Relaxed structures from a DFT study of SiH2(NEt2)2 adsorbed on bare W(110)

They can include metastable forms and reference structures, such as a clean host or a free molecule. Learned potentials proposed many of the starting structures, and made any amorphous part.

A slab (C8H22N2SiW84), relaxed in vdW-DF2 with the first 42 atoms held:
117
Lattice="13.2824 0 0 -6.1456 11.7751 0 0 0 31.8246" pbc="T T F"
W 3.965 0.28 5.133
W 11.894 0.841 5.133
W 6.543 1.401 5.133
W 1.19 1.963 5.133
W 9.119 2.523 5.133
W 3.767 3.084 5.133
W -1.586 3.644 5.133
W 6.343 4.205 5.133
W 0.992 4.766 5.133
W 8.921 5.327 5.133
W 3.568 5.888 5.133
W -1.784 6.448 5.133
W 6.145 7.009 5.133
W 0.792 7.57 5.133
W 8.723 8.131 5.133
W 3.37 8.691 5.133
W -1.982 9.252 5.133
W 5.947 9.812 5.133
W 0.594 10.373 5.133
W -4.758 10.934 5.133
W 3.172 11.495 5.133
W 0 0 7.427
W 7.929 0.56 7.427
W 2.577 1.121 7.427
W 10.507 1.683 7.427
W 5.155 2.243 7.427
W -0.198 2.804 7.427
W 7.731 3.364 7.427
W 2.379 3.925 7.427
W 10.309 4.486 7.427
W 4.956 5.047 7.427
W -0.396 5.607 7.427
W 7.533 6.168 7.427
W 2.181 6.728 7.427
W -3.172 7.29 7.427
W 4.758 7.85 7.427
W -0.594 8.411 7.427
W 7.335 8.972 7.427
W 1.982 9.532 7.427
W -3.37 10.094 7.427
W 4.559 10.654 7.427
W -0.792 11.215 7.427
W 3.969 0.281 9.723
W 11.906 0.857 9.736
W 6.552 1.403 9.725
W 1.199 1.979 9.743
W 9.124 2.521 9.725
W 3.777 3.08 9.708
W -1.589 3.656 9.719
W 6.34 4.208 9.728
W 8.911 5.319 9.727
W 3.56 5.87 9.738
W -1.807 6.456 9.696
W 6.143 7.012 9.726
W 0.774 7.562 9.716
W 8.722 8.128 9.73
W 3.362 8.68 9.732
W -1.981 9.253 9.727
W 5.944 9.813 9.725
W 0.599 10.377 9.723
W -4.76 10.93 9.723
W 3.18 11.493 9.725
W 0.994 4.757 9.755
W 2.634 1.116 11.921
W 10.53 1.692 11.945
W 5.165 2.24 11.933
W 10.284 4.468 11.93
W 4.96 5.031 11.931
W -3.201 7.294 11.926
W -0.614 8.454 11.923
W 1.975 9.543 11.939
W 4.573 10.65 11.944
W -0.766 11.228 11.943
W 7.14 11.733 11.946
W 7.945 0.566 11.953
W 7.739 3.353 11.952
W -0.441 5.631 11.961
W 7.527 6.159 11.956
W 2.216 6.773 12.014
W 4.785 7.846 11.952
W 7.328 8.935 11.954
W -3.371 10.06 11.967
W -0.188 2.765 12.096
W 2.385 3.9 12.063
H -4.349 11.562 13.049
H -0.598 5.33 13.784
H 2.45 6.558 13.862
Si 0.989 5.783 14.107
C 0.577 2.976 14.272
N 1.669 4.06 14.307
H 1.108 2.038 14.427
H 3.78 2.211 14.825
H 1.561 9.242 15.189
H -1.165 3.898 15.297
H 3.431 4.695 15.283
H -1.059 2.146 15.409
C -0.468 3.066 15.408
C 2.643 3.962 15.477
H -1.421 6.275 15.461
N 0.647 6.62 15.593
C 3.277 2.587 15.719
H 2.673 7.095 15.902
H 2.546 1.844 16.042
C -0.73 6.791 16.128
H -1.013 7.851 16.093
C 1.561 8.911 16.232
C 1.704 7.378 16.316
H 0.01 3.151 16.393
H 2.116 4.281 16.384
H 4.027 2.684 16.509
H 0.639 9.265 16.698
H 2.4 9.39 16.744
H 1.72 7.068 17.368
H -0.643 5.205 17.629
C -0.922 6.259 17.563
H -1.971 6.357 17.851
H -0.327 6.817 18.288
